Relaxed structures: Pm-3m TiIr3(100) on P-6m2 MoC(10-10)

5 cells of TiIr3(100) on 9 of MoC(10-10), with [02-1] along [0001]; the film is strained by +1.6% and −1.5% in the plane and +0.0% along its normal. The learned potential PET-MAD placed the film on the substrate, for up to three pairs of terminations. DFT then relaxed up to 6 Å on each side of the interface, with the rest of the substrate held and the rest of the film rigid, and the same atoms of each slab alone.

The interface (45 C, 45 Ir, 45 Mo and 15 Ti atoms), relaxed in r2SCAN+rVV10:
150
Lattice="8.459 0 0 0 8.7263 0 0 0 35.84" pbc="T T F"
Mo -0.001 2.904 6.919
Mo 2.819 2.904 6.919
Mo 5.639 2.904 6.919
Mo -0.001 5.813 6.919
Mo 2.819 5.813 6.919
Mo 5.639 5.813 6.919
Mo -0.001 8.722 6.919
Mo 2.819 8.722 6.919
Mo 5.639 8.722 6.919
C 1.408 1.449 7.619
C 4.228 1.449 7.619
C 7.047 1.449 7.619
C 1.408 4.358 7.619
C 4.228 4.358 7.619
C 7.047 4.358 7.619
C 1.408 7.267 7.619
C 4.228 7.267 7.619
C 7.047 7.267 7.619
Mo -0.001 1.454 9.344
Mo 2.819 1.454 9.344
Mo 5.638 1.454 9.344
Mo -0.001 4.363 9.344
Mo 2.819 4.363 9.344
Mo 5.638 4.363 9.344
Mo -0.001 7.271 9.344
Mo 2.819 7.271 9.344
Mo 5.638 7.271 9.344
C 1.406 0 10.187
C 4.225 0 10.187
C 7.045 0 10.187
C 1.406 2.909 10.187
C 4.225 2.909 10.187
C 7.045 2.909 10.187
C 1.406 5.817 10.187
C 4.225 5.817 10.187
C 7.045 5.817 10.187
Mo 0 0 11.863
Mo 2.82 0 11.863
Mo 5.639 0 11.863
Mo 0 2.909 11.863
Mo 2.82 2.909 11.863
Mo 5.639 2.909 11.863
Mo 0 5.817 11.863
Mo 2.82 5.817 11.863
Mo 5.639 5.817 11.863
C 1.41 1.454 12.703
C 4.23 1.454 12.703
C 7.049 1.454 12.703
C 1.41 4.363 12.703
C 4.23 4.363 12.703
C 7.049 4.363 12.703
C 1.41 7.272 12.703
C 4.23 7.272 12.703
C 7.049 7.272 12.703
Mo 0.002 1.468 14.373
Mo 2.814 1.454 14.378
Mo 5.636 1.461 14.361
Mo 0.004 4.365 14.393
Mo 2.816 4.362 14.393
Mo 5.64 4.363 14.381
Mo 0.006 7.272 14.378
Mo 2.819 7.259 14.373
Mo 5.644 7.266 14.361
C 1.41 0 15.206
C 7.066 0.011 15.167
C 1.41 2.908 15.242
C 4.205 2.909 15.217
C 7.051 2.907 15.207
C 1.41 5.818 15.242
C 4.228 5.819 15.207
C 7.075 5.817 15.217
C 4.213 8.715 15.167
Mo 5.639 0 16.799
Mo 8.446 0.031 16.862
Mo 2.82 2.89 16.929
Mo 5.622 2.899 16.859
Mo 8.447 2.909 16.908
Mo -0.001 5.837 16.929
Mo 2.833 5.817 16.908
Mo 5.657 5.828 16.858
Mo 2.833 8.695 16.862
C 1.41 4.363 17.568
C 1.531 1.398 17.703
C 4.232 1.379 17.68
C 6.995 1.469 17.701
C 6.998 4.251 17.698
C 4.28 4.475 17.698
C 1.288 7.328 17.703
C 4.283 7.257 17.7
C 7.046 7.347 17.68
Ir 3.027 1.03 19.339
Ir 8.25 7.697 19.339
Ti 5.638 0 19.418
Ir 6.605 2.703 19.355
Ir 4.672 6.023 19.355
Ti 0.484 1.632 19.523
Ti 4.028 3.45 19.55
Ir 1.409 4.363 19.473
Ti 7.249 5.276 19.549
Ti 2.334 7.094 19.523
Ir 1.409 0 21.302
Ir 7.318 0.832 21.285
Ir 4.82 1.75 21.273
Ir 2.248 2.622 21.331
Ir 8.18 3.495 21.337
Ir 5.638 4.363 21.325
Ir 3.097 5.231 21.337
Ir 0.57 6.104 21.331
Ir 6.457 6.976 21.272
Ir 3.959 7.895 21.285
Ir 3.112 0.882 23.247
Ir 8.165 7.844 23.247
Ti 5.638 0 23.284
Ti 0.563 1.748 23.28
Ir 6.491 2.599 23.251
Ti 3.944 3.488 23.281
Ir 1.409 4.363 23.277
Ti 7.333 5.238 23.281
Ir 4.786 6.127 23.251
Ti 2.255 6.978 23.28
Ir 1.41 0 25.166
Ir 7.329 0.872 25.161
Ir 4.793 1.745 25.166
Ir 2.254 2.618 25.161
Ir 8.177 3.49 25.166
Ir 5.637 4.363 25.161
Ir 3.101 5.236 25.166
Ir 0.562 6.108 25.161
Ir 6.485 6.981 25.166
Ir 3.946 7.853 25.161
Ti 5.638 0.003 27.085
Ir 3.1 0.871 27.108
Ti 0.563 1.748 27.085
Ir 6.484 2.617 27.108
Ti 3.947 3.493 27.085
Ir 1.409 4.362 27.108
Ti 7.33 5.238 27.085
Ir 4.792 6.107 27.108
Ti 2.255 6.984 27.085
Ir 8.176 7.852 27.108
Ir 7.334 0.872 28.907
Ir 4.795 1.742 28.919
Ir 2.259 2.617 28.907
Ir 8.179 3.487 28.919
Ir 5.642 4.363 28.907
Ir 3.104 5.232 28.919
Ir 0.567 6.108 28.907
Ir 6.487 6.978 28.919
Ir 3.951 7.853 28.907
Ir 1.412 8.723 28.919

The strained slab of Pm-3m TiIr3(100) alone (45 Ir and 15 Ti atoms), relaxed in r2SCAN+rVV10:
60
Lattice="8.459 0 0 0 8.7263 0 0 0 23.04" pbc="T T F"
Ir 3.1 0.872 6.811
Ir 6.483 2.618 6.811
Ir 1.408 4.363 6.811
Ir 4.792 6.108 6.811
Ir 8.175 7.853 6.811
Ti 5.636 0.003 6.901
Ti 0.561 1.748 6.901
Ti 3.945 3.493 6.901
Ti 7.328 5.238 6.901
Ti 2.253 6.984 6.901
Ir 1.408 0.001 8.671
Ir 7.329 0.873 8.672
Ir 4.791 1.746 8.671
Ir 2.254 2.619 8.672
Ir 8.175 3.491 8.671
Ir 5.637 4.364 8.672
Ir 3.099 5.237 8.671
Ir 0.562 6.109 8.672
Ir 6.483 6.982 8.671
Ir 3.945 7.854 8.672
Ti 5.637 0.001 10.643
Ir 3.099 0.874 10.61
Ti 0.562 1.747 10.643
Ir 6.483 2.619 10.61
Ti 3.945 3.492 10.643
Ir 1.408 4.364 10.61
Ti 7.329 5.237 10.643
Ir 4.791 6.109 10.61
Ti 2.253 6.982 10.643
Ir 8.175 7.854 10.61
Ir 1.408 0.001 12.519
Ir 7.328 0.873 12.514
Ir 4.792 1.746 12.519
Ir 2.252 2.618 12.514
Ir 8.176 3.491 12.519
Ir 5.636 4.364 12.514
Ir 3.1 5.237 12.519
Ir 0.561 6.109 12.514
Ir 6.484 6.982 12.519
Ir 3.944 7.854 12.514
Ti 5.637 0.004 14.438
Ti 0.562 1.749 14.438
Ti 3.945 3.494 14.438
Ti 7.329 5.239 14.438
Ti 2.253 6.985 14.438
Ir 3.099 0.872 14.461
Ir 6.483 2.618 14.461
Ir 1.407 4.363 14.461
Ir 4.791 6.108 14.461
Ir 8.175 7.853 14.461
Ir 7.333 0.873 16.26
Ir 4.794 1.743 16.272
Ir 2.257 2.618 16.26
Ir 8.178 3.488 16.272
Ir 5.641 4.363 16.26
Ir 3.102 5.233 16.272
Ir 0.566 6.109 16.26
Ir 6.486 6.979 16.272
Ir 3.949 7.854 16.26
Ir 1.411 8.724 16.272

The interface (45 C, 45 Ir, 45 Mo and 15 Ti atoms), relaxed in r2SCAN+rVV10:
150
Lattice="8.459 0 0 0 8.7263 0 0 0 35.84" pbc="T T F"
Mo -0.001 2.904 6.873
Mo 2.819 2.904 6.873
Mo 5.639 2.904 6.873
Mo -0.001 5.813 6.873
Mo 2.819 5.813 6.873
Mo 5.639 5.813 6.873
Mo -0.001 8.722 6.873
Mo 2.819 8.722 6.873
Mo 5.639 8.722 6.873
C 1.408 1.449 7.572
C 4.228 1.449 7.572
C 7.047 1.449 7.572
C 1.408 4.358 7.572
C 4.228 4.358 7.572
C 7.047 4.358 7.572
C 1.408 7.267 7.572
C 4.228 7.267 7.572
C 7.047 7.267 7.572
Mo -0.001 1.454 9.297
Mo 2.819 1.454 9.297
Mo 5.638 1.454 9.297
Mo -0.001 4.363 9.297
Mo 2.819 4.363 9.297
Mo 5.638 4.363 9.297
Mo -0.001 7.271 9.297
Mo 2.819 7.271 9.297
Mo 5.638 7.271 9.297
C 1.406 0 10.14
C 4.225 0 10.14
C 7.045 0 10.14
C 1.406 2.909 10.14
C 4.225 2.909 10.14
C 7.045 2.909 10.14
C 1.406 5.817 10.14
C 4.225 5.817 10.14
C 7.045 5.817 10.14
Mo 0 0 11.816
Mo 2.82 0 11.816
Mo 5.639 0 11.816
Mo 0 2.909 11.816
Mo 2.82 2.909 11.816
Mo 5.639 2.909 11.816
Mo 0 5.817 11.816
Mo 2.82 5.817 11.816
Mo 5.639 5.817 11.816
C 1.41 1.454 12.656
C 4.23 1.454 12.656
C 7.049 1.454 12.656
C 1.41 4.363 12.656
C 4.23 4.363 12.656
C 7.049 4.363 12.656
C 1.41 7.272 12.656
C 4.23 7.272 12.656
C 7.049 7.272 12.656
Mo 5.638 1.45 14.33
Mo 2.817 1.456 14.313
Mo 8.454 1.46 14.326
Mo 0.003 4.368 14.329
Mo 2.823 4.361 14.313
Mo 5.645 4.357 14.326
Mo 2.82 7.272 14.329
Mo 5.642 7.263 14.342
Mo 8.458 7.281 14.342
C 1.424 2.914 15.128
C 4.217 2.904 15.128
C 1.4 0.012 15.174
C 7.05 2.909 15.156
C 1.416 5.832 15.163
C 4.24 5.806 15.174
C 7.067 5.82 15.198
C 4.225 8.712 15.163
C 7.033 8.723 15.198
Mo 0.003 0.032 16.84
Mo 2.823 0.014 16.824
Mo 5.618 0.011 16.843
Mo 0.015 2.9 16.805
Mo 2.82 2.909 16.787
Mo 5.625 2.918 16.805
Mo 0.022 5.806 16.843
Mo 2.817 5.803 16.825
Mo 5.637 5.785 16.84
C 4.22 1.448 17.493
C 1.395 1.464 17.499
C 1.42 4.37 17.494
C 4.245 4.354 17.499
C 6.972 1.487 17.684
C 7.127 4.331 17.684
C 4.232 7.208 17.694
C 1.409 7.336 17.695
C 7.051 7.272 18.082
Ir 2.821 7.272 19.249
Ir 7.051 2.909 19.26
Ir 6.336 0.306 19.425
Ir 3.722 1.186 19.4
Ir 1.125 1.971 19.41
Ir 4.518 3.848 19.41
Ir 1.921 4.633 19.4
Ir 7.766 5.513 19.425
Ir 5.355 6.561 19.38
Ir 0.288 7.984 19.38
Ti 2.822 2.909 21.211
Ir 1.959 0.242 21.252
Ti 7.937 1.166 21.341
Ir 5.403 2.031 21.255
Ir 0.24 3.787 21.255
Ti 6.166 4.653 21.341
Ir 3.685 5.577 21.252
Ti 1.125 6.34 21.327
Ir 7.051 7.272 21.32
Ti 4.518 8.205 21.327
Ir 6.209 0.296 23.23
Ir 3.671 1.174 23.202
Ir 1.142 2.032 23.206
Ir 7.051 2.909 23.217
Ir 4.502 3.786 23.206
Ir 1.972 4.645 23.202
Ir 7.894 5.522 23.23
Ir 5.355 6.4 23.229
Ir 2.822 7.272 23.219
Ir 0.289 8.145 23.229
Ir 1.976 0.29 25.14
Ti 7.896 1.166 25.078
Ir 5.359 2.036 25.14
Ti 2.82 2.911 25.078
Ir 0.284 3.781 25.14
Ti 6.204 4.656 25.078
Ir 3.668 5.526 25.14
Ti 1.129 6.402 25.078
Ir 7.051 7.271 25.14
Ti 4.512 8.147 25.078
Ir 6.207 0.29 27.058
Ir 3.671 1.162 27.067
Ir 1.131 2.035 27.058
Ir 7.055 2.907 27.067
Ir 4.515 3.78 27.058
Ir 1.979 4.653 27.067
Ir 7.899 5.526 27.058
Ir 5.363 6.398 27.067
Ir 2.823 7.271 27.058
Ir 0.287 8.143 27.067
Ti 7.899 1.167 28.853
Ti 2.824 2.912 28.853
Ti 6.207 4.657 28.853
Ti 1.132 6.403 28.853
Ti 4.516 8.148 28.853
Ir 1.98 0.288 28.959
Ir 5.363 2.034 28.959
Ir 0.288 3.779 28.959
Ir 3.672 5.524 28.959
Ir 7.055 7.269 28.959

The strained slab of Pm-3m TiIr3(100) alone (45 Ir and 15 Ti atoms), relaxed in r2SCAN+rVV10:
60
Lattice="8.459 0 0 0 8.7263 0 0 0 23.04" pbc="T T F"
Ir 6.207 0.293 6.778
Ir 3.669 1.168 6.77
Ir 1.131 2.038 6.778
Ir 7.053 2.913 6.77
Ir 4.515 3.783 6.778
Ir 1.978 4.658 6.77
Ir 7.899 5.528 6.778
Ir 5.361 6.404 6.77
Ir 2.824 7.274 6.778
Ir 0.286 8.149 6.77
Ir 1.978 0.294 8.598
Ti 7.899 1.167 8.582
Ir 5.362 2.039 8.598
Ti 2.824 2.913 8.582
Ir 0.286 3.784 8.598
Ti 6.207 4.658 8.582
Ir 3.67 5.529 8.598
Ti 1.132 6.403 8.582
Ir 7.054 7.275 8.598
Ti 4.515 8.148 8.582
Ir 6.207 0.294 10.536
Ir 3.669 1.167 10.532
Ir 1.132 2.039 10.536
Ir 7.053 2.912 10.532
Ir 4.515 3.784 10.536
Ir 1.977 4.657 10.532
Ir 7.899 5.53 10.536
Ir 5.361 6.402 10.532
Ir 2.824 7.275 10.536
Ir 0.285 8.148 10.532
Ti 7.897 1.169 12.392
Ti 2.822 2.914 12.392
Ti 6.206 4.659 12.392
Ti 1.13 6.405 12.392
Ti 4.514 8.15 12.392
Ir 1.978 0.293 12.453
Ir 5.361 2.038 12.453
Ir 0.286 3.784 12.453
Ir 3.669 5.529 12.453
Ir 7.053 7.274 12.453
Ir 6.208 0.293 14.371
Ir 3.673 1.165 14.38
Ir 1.133 2.038 14.371
Ir 7.056 2.91 14.38
Ir 4.516 3.783 14.371
Ir 1.981 4.656 14.38
Ir 7.9 5.529 14.371
Ir 5.364 6.401 14.38
Ir 2.825 7.274 14.371
Ir 0.289 8.146 14.38
Ti 7.901 1.17 16.166
Ti 2.826 2.915 16.166
Ti 6.209 4.66 16.166
Ti 1.134 6.405 16.166
Ti 4.517 8.151 16.166
Ir 1.981 0.291 16.272
Ir 5.365 2.037 16.272
Ir 0.29 3.782 16.272
Ir 3.673 5.527 16.272
Ir 7.057 7.272 16.272
